Relaxed crystal structures

B3O2F5 (P21), relaxed in r2SCAN:
{"group": "P2_1", "cell": {"a": 4.613, "b": 4.136, "c": 12.379, "beta": 102.4}, "sites": [["B", "2a", 0.8761, 0.4335, 0.946], ["B", "2a", 0.4386, 0.4343, 0.0538], ["O", "2a", 0.1351, 0.5846, 0.026], ["O", "2a", 0.6046, 0.5844, 0.9731], ["F", "2a", 0.8929, 0.488, 0.8414], ["F", "2a", 0.5753, 0.4931, 0.1579], ["B", "2a", -0.0299, 0.6676, 0.6097], ["F", "2a", 0.2321, 0.55, 0.6545], ["F", "2a", 0.8633, 0.9187, 0.6529], ["F", "2a", 0.807, 0.5255, 0.5216]]}

BOF (Pbca), relaxed in r2SCAN:
{"group": "Pbca", "cell": {"a": 4.626, "b": 4.136, "c": 11.995}, "sites": [["B", "8c", 0.9071, 0.1984, 0.1958], ["O", "8c", 0.1204, 0.3492, 0.2763], ["F", "8c", 0.9831, 0.2548, 0.0905]]}

SiB8O8F12 (P1), relaxed in r2SCAN:
{"group": "P1", "cell": {"a": 6.206, "b": 6.205, "c": 10.039, "alpha": 89.45, "beta": 91.7, "gamma": 96.42}, "sites": [["B", "1a", 0.6754, 0.7683, 0.9358], ["B", "1a", 0.1747, 0.2681, 0.9375], ["B", "1a", 0.5241, 0.4247, 0.0656], ["B", "1a", 0.024, 0.9234, 0.0667], ["B", "1a", 0.4312, 0.0166, 0.0658], ["B", "1a", 0.9311, 0.5171, 0.0666], ["B", "1a", 0.7684, 0.1754, 0.9372], ["B", "1a", 0.2677, 0.6752, 0.936], ["O", "1a", 0.3619, 0.236, 0.0331], ["O", "1a", 0.8615, 0.7358, 0.0326], ["O", "1a", 0.4884, 0.6069, 0.9689], ["O", "1a", 0.9882, 0.1072, 0.9712], ["O", "1a", 0.6087, 0.9868, 0.9695], ["O", "1a", 0.1089, 0.4864, 0.9705], ["O", "1a", 0.2414, 0.8564, 0.0324], ["O", "1a", 0.741, 0.3564, 0.033], ["F", "1a", 0.7364, 0.7608, 0.8103], ["F", "1a", 0.2337, 0.2586, 0.8113], ["F", "1a", 0.0206, 0.9864, 0.1928], ["F", "1a", 0.5202, 0.4912, 0.1913], ["F", "1a", 0.5034, 0.0045, 0.1917], ["F", "1a", 1.0024, 0.5063, 0.1924], ["F", "1a", 0.2505, 0.7417, 0.8103], ["F", "1a", 0.7549, 0.2434, 0.8111], ["Si", "1a", 0.4902, 0.2473, 0.5068], ["F", "1a", 0.2915, 0.2431, 0.4076], ["F", "1a", 0.7037, 0.25, 0.4282], ["F", "1a", 0.4627, 0.0407, 0.5972], ["F", "1a", 0.5027, 0.4553, 0.594]]}

B3O2F5 (P21/c), relaxed in r2SCAN:
{"group": "P2_1/c", "cell": {"a": 4.614, "b": 4.132, "c": 25.501, "beta": 103.35}, "sites": [["B", "4e", 0.8737, 0.6479, 0.2237], ["B", "4e", 0.441, 0.6485, 0.2762], ["O", "4e", 0.1363, 0.7988, 0.2627], ["O", "4e", 0.6034, 0.7986, 0.2369], ["F", "4e", 0.8855, 0.703, 0.1727], ["F", "4e", 0.5823, 0.7074, 0.327], ["B", "4e", 0.958, 0.8929, 0.0588], ["F", "4e", 0.2124, 0.7576, 0.0818], ["F", "4e", 0.8556, 0.1403, 0.0813], ["F", "4e", 0.802, 0.779, 0.0124]]}

B3O2F5 (Cc), relaxed in r2SCAN:
{"group": "Cc", "cell": {"a": 4.137, "b": 23.833, "c": 4.613, "beta": 90.03}, "sites": [["B", "4a", 0.4335, 0.9727, 0.9071], ["B", "4a", 0.934, 0.9726, 0.5925], ["O", "4a", 0.5844, 0.0133, 0.1202], ["O", "4a", 0.0844, 0.0134, 0.3799], ["F", "4a", 0.4896, 0.9197, 0.9835], ["F", "4a", 0.9909, 0.9198, 0.5156], ["B", "4a", 0.6758, 0.8035, 0.1764], ["F", "4a", 0.5518, 0.8237, 0.4159], ["F", "4a", 0.9358, 0.826, 0.0623], ["F", "4a", 0.5364, 0.7607, 0.0456]]}
